Relaxed structures: bilayer Hf3Te2

The layers stand free in vacuum.

One layer alone (Hf3Te2), relaxed in r2SCAN+rVV10:
5
Lattice="3.6831 0 0 0 3.6831 0 0 0 30.24" pbc="T T F"
Te 0 0 16.657
Hf 1.842 1.842 17.983
Hf 0 0 19.681
Hf 1.842 1.842 21.38
Te 0 0 22.706
